Relaxed structures: P63/mmc Ti2AlC(0001) on P-6m2 WC(10-11)

8 cells of Ti2AlC(0001) on 6 of WC(10-11), with [1-540] along [11-2-3]; the film is strained by +2.7% and −0.4% in the plane and −0.5% along its normal. The learned potential PET-MAD placed the film on the substrate, for up to three pairs of terminations. DFT then relaxed up to 6 Å on each side of the interface, with the rest of the substrate held and the rest of the film rigid, and the same atoms of each slab alone.

The strained slab of P63/mmc Ti2AlC(0001) alone (16 Al, 16 C and 32 Ti atoms), relaxed in r2SCAN+rVV10:
64
Lattice="-2.9049 7.5774 0 -7.2623 -3.7887 0 0 0 25.6" pbc="T T F"
Ti -7.857 -1.032 7.149
Ti -4.77 -0.559 7.149
Ti -1.684 -0.085 7.149
Ti -6.768 1.809 7.148
Ti -3.681 2.283 7.149
Ti -8.765 4.177 7.149
Ti -5.678 4.651 7.149
Ti -2.592 5.124 7.149
C -7.554 -2.771 8.255
C -4.467 -2.297 8.255
C -6.465 0.071 8.255
C -3.378 0.544 8.255
C -8.462 2.439 8.255
C -5.375 2.912 8.255
C -2.289 3.386 8.255
C -4.286 5.754 8.255
Ti -6.161 -1.667 9.419
Ti -3.074 -1.194 9.419
Ti -8.158 0.701 9.419
Ti -5.071 1.174 9.419
Ti -1.985 1.648 9.419
Ti -7.068 3.542 9.419
Ti -3.982 4.016 9.419
Ti -2.893 6.857 9.419
Al -7.833 -1.052 11.682
Al -4.747 -0.578 11.682
Al -1.661 -0.105 11.682
Al -6.744 1.789 11.682
Al -3.658 2.263 11.682
Al -8.741 4.157 11.682
Al -5.655 4.631 11.682
Al -2.568 5.105 11.682
Ti -6.146 -1.676 13.92
Ti -3.06 -1.202 13.92
Ti -8.143 0.692 13.92
Ti -5.057 1.165 13.92
Ti -1.97 1.639 13.92
Ti -7.054 3.533 13.92
Ti -3.967 4.007 13.92
Ti -2.878 6.849 13.92
C -7.539 -2.779 15.058
C -4.453 -2.305 15.058
C -6.45 0.063 15.058
C -3.364 0.536 15.058
C -8.447 2.43 15.058
C -5.361 2.904 15.058
C -2.274 3.378 15.058
C -4.271 5.746 15.058
Ti -7.843 -1.041 16.211
Ti -4.757 -0.568 16.211
Ti -1.67 -0.094 16.211
Ti -6.754 1.8 16.211
Ti -3.667 2.274 16.211
Ti -8.751 4.168 16.211
Ti -5.665 4.642 16.211
Ti -2.578 5.115 16.211
Al -6.166 -1.66 18.431
Al -3.08 -1.187 18.431
Al -8.163 0.708 18.431
Al -5.077 1.181 18.431
Al -1.99 1.655 18.431
Al -7.074 3.549 18.431
Al -3.988 4.023 18.431
Al -2.898 6.864 18.431

The interface (16 Al, 58 C, 32 Ti and 42 W atoms), relaxed in r2SCAN+rVV10:
148
Lattice="-2.9049 7.5774 0 -7.2623 -3.7887 0 0 0 38.4" pbc="T T F"
C -7.265 -0.844 6.798
C -4.36 -0.844 6.798
C -8.717 2.945 6.798
C -5.812 2.945 6.798
C -2.908 2.945 6.798
C -4.36 6.734 6.798
W -5.808 -2.392 7.084
W -7.26 1.397 7.084
W -4.355 1.397 7.084
W -1.45 1.397 7.084
W -5.808 5.185 7.084
W -2.903 5.185 7.084
C -7.263 -2.931 8.64
C -8.715 0.858 8.64
C -5.81 0.858 8.64
C -2.905 0.858 8.64
C -7.263 4.646 8.64
C -4.358 4.646 8.64
W -7.263 -0.765 8.933
W -4.358 -0.765 8.933
W -8.716 3.023 8.933
W -5.811 3.023 8.933
W -2.906 3.023 8.933
W -4.358 6.812 8.933
C -5.811 -1.276 10.536
C -2.906 -1.276 10.536
C -7.264 2.513 10.536
C -4.359 2.513 10.536
C -1.454 2.513 10.536
C -2.906 6.301 10.536
W -7.262 -2.887 10.84
W -8.715 0.901 10.84
W -5.81 0.901 10.84
W -2.905 0.901 10.84
W -7.262 4.69 10.84
W -4.357 4.69 10.84
C -7.262 0.393 12.419
C -4.357 0.393 12.419
C -1.453 0.393 12.419
C -8.715 4.182 12.419
C -5.81 4.182 12.419
C -2.905 4.182 12.419
W -5.81 -1.223 12.732
W -2.905 -1.223 12.732
W -7.262 2.566 12.732
W -4.357 2.566 12.732
W -1.453 2.566 12.732
W -2.905 6.355 12.732
C -7.262 -1.728 14.303
C -4.357 -1.73 14.306
C -8.717 2.064 14.309
C -5.811 2.063 14.308
C -2.905 2.062 14.304
C -4.359 5.849 14.308
W -4.359 0.446 14.602
W -1.455 0.445 14.605
W -7.263 0.451 14.604
W -8.716 4.234 14.606
W -5.809 4.236 14.609
W -2.903 4.24 14.609
C -5.809 -0.054 16.159
C -2.904 -0.059 16.176
C -7.265 3.731 16.185
C -4.358 3.733 16.182
C -1.454 3.739 16.176
C -2.908 7.52 16.181
W -7.269 -1.673 16.487
W -4.358 -1.674 16.509
W -8.715 2.121 16.527
W -5.803 2.112 16.513
W -2.903 2.108 16.493
W -4.351 5.91 16.525
C -5.817 -2.158 18.048
C -7.258 1.628 18.114
C -4.332 1.622 18.117
C -1.468 1.616 18.079
C -5.793 5.399 18.106
C -2.898 5.422 18.109
W -7.253 -3.74 18.319
W -5.852 -0.015 18.28
W -2.929 -0.008 18.313
W -7.235 3.798 18.304
W -4.343 3.769 18.297
W -1.495 3.758 18.309
Al -3.267 2.094 20.094
Al -7.425 -1.321 20.228
Al -7.124 1.581 20.214
Al -2.767 5.326 20.202
Al -5.675 5.001 20.277
Al -4.57 -0.538 20.484
Al -1.46 -0.062 20.535
Al -8.58 4.104 20.538
Ti -6.256 0.035 22.544
Ti -5.205 2.869 22.467
Ti -2.062 3.342 22.474
Ti -7.353 -2.786 22.612
Ti -3.169 0.538 22.568
Ti -8.309 2.39 22.611
Ti -7.204 5.262 22.611
Ti -4.135 5.739 22.596
C -3.8 3.966 23.631
C -5.971 -1.683 23.749
C -2.895 -1.209 23.744
C -7.973 0.653 23.691
C -4.889 1.164 23.684
C -1.799 1.643 23.715
C -6.877 3.501 23.686
C -2.718 6.827 23.746
Ti -7.671 -1.053 24.85
Ti -6.573 1.777 24.829
Ti -3.498 2.27 24.814
Ti -5.487 4.595 24.835
Ti -2.418 5.062 24.83
Ti -4.581 -0.57 24.858
Ti -1.503 -0.107 24.867
Ti -8.57 4.135 24.869
Al -7.353 -2.814 27.12
Al -6.264 0.028 27.12
Al -3.177 0.501 27.12
Al -8.261 2.396 27.12
Al -5.174 2.869 27.12
Al -2.088 3.343 27.12
Al -7.171 5.237 27.12
Al -4.085 5.711 27.12
Ti -7.663 -1.071 29.369
Ti -4.576 -0.597 29.369
Ti -1.49 -0.124 29.369
Ti -6.573 1.77 29.369
Ti -3.487 2.244 29.369
Ti -8.571 4.138 29.369
Ti -5.484 4.612 29.369
Ti -2.398 5.085 29.369
C -5.971 -1.701 30.511
C -2.884 -1.227 30.511
C -7.968 0.667 30.511
C -4.881 1.141 30.511
C -1.795 1.614 30.511
C -6.878 3.509 30.511
C -3.792 3.982 30.511
C -2.703 6.824 30.511
Ti -7.365 -2.804 31.638
Ti -6.276 0.038 31.638
Ti -3.189 0.512 31.638
Ti -8.273 2.406 31.638
Ti -5.187 2.88 31.638
Ti -2.1 3.353 31.638
Ti -7.184 5.247 31.638
Ti -4.097 5.721 31.638

The strained slab of P63/mmc Ti2AlC(0001) alone (16 Al, 16 C and 32 Ti atoms), relaxed in r2SCAN+rVV10:
64
Lattice="-2.9049 7.5774 0 -7.2623 -3.7887 0 0 0 25.6" pbc="T T F"
Al -7.67 -1.037 7.147
Al -4.584 -0.563 7.147
Al -1.497 -0.09 7.147
Al -6.581 1.805 7.147
Al -3.494 2.279 7.147
Al -8.578 4.173 7.147
Al -5.491 4.646 7.147
Al -2.405 5.12 7.147
Ti -7.352 -2.785 9.351
Ti -6.263 0.057 9.351
Ti -3.176 0.53 9.351
Ti -8.26 2.425 9.351
Ti -5.173 2.898 9.351
Ti -2.087 3.372 9.351
Ti -7.171 5.266 9.351
Ti -4.084 5.74 9.351
C -5.962 -1.68 10.508
C -2.875 -1.206 10.508
C -7.959 0.688 10.508
C -4.872 1.162 10.508
C -1.786 1.635 10.508
C -6.87 3.53 10.508
C -3.783 4.003 10.508
C -2.694 6.845 10.508
Ti -7.655 -1.05 11.636
Ti -4.569 -0.576 11.636
Ti -1.482 -0.103 11.636
Ti -6.566 1.792 11.636
Ti -3.479 2.265 11.636
Ti -8.563 4.159 11.636
Ti -5.477 4.633 11.636
Ti -2.39 5.107 11.636
Al -7.339 -2.798 13.916
Al -6.25 0.044 13.916
Al -3.163 0.517 13.916
Al -8.247 2.411 13.916
Al -5.161 2.885 13.916
Al -2.074 3.359 13.916
Al -7.158 5.253 13.916
Al -4.071 5.727 13.916
Ti -7.649 -1.055 16.165
Ti -4.563 -0.582 16.165
Ti -1.476 -0.108 16.165
Ti -6.56 1.786 16.165
Ti -3.473 2.26 16.165
Ti -8.557 4.154 16.165
Ti -5.47 4.628 16.165
Ti -2.384 5.101 16.165
C -5.957 -1.685 17.307
C -2.87 -1.212 17.307
C -7.954 0.683 17.307
C -4.868 1.156 17.307
C -1.781 1.63 17.307
C -6.865 3.524 17.307
C -3.778 3.998 17.307
C -2.689 6.839 17.307
Ti -7.352 -2.788 18.433
Ti -6.262 0.054 18.433
Ti -3.176 0.527 18.433
Ti -8.259 2.422 18.433
Ti -5.173 2.895 18.433
Ti -2.087 3.369 18.433
Ti -7.17 5.263 18.433
Ti -4.084 5.737 18.433
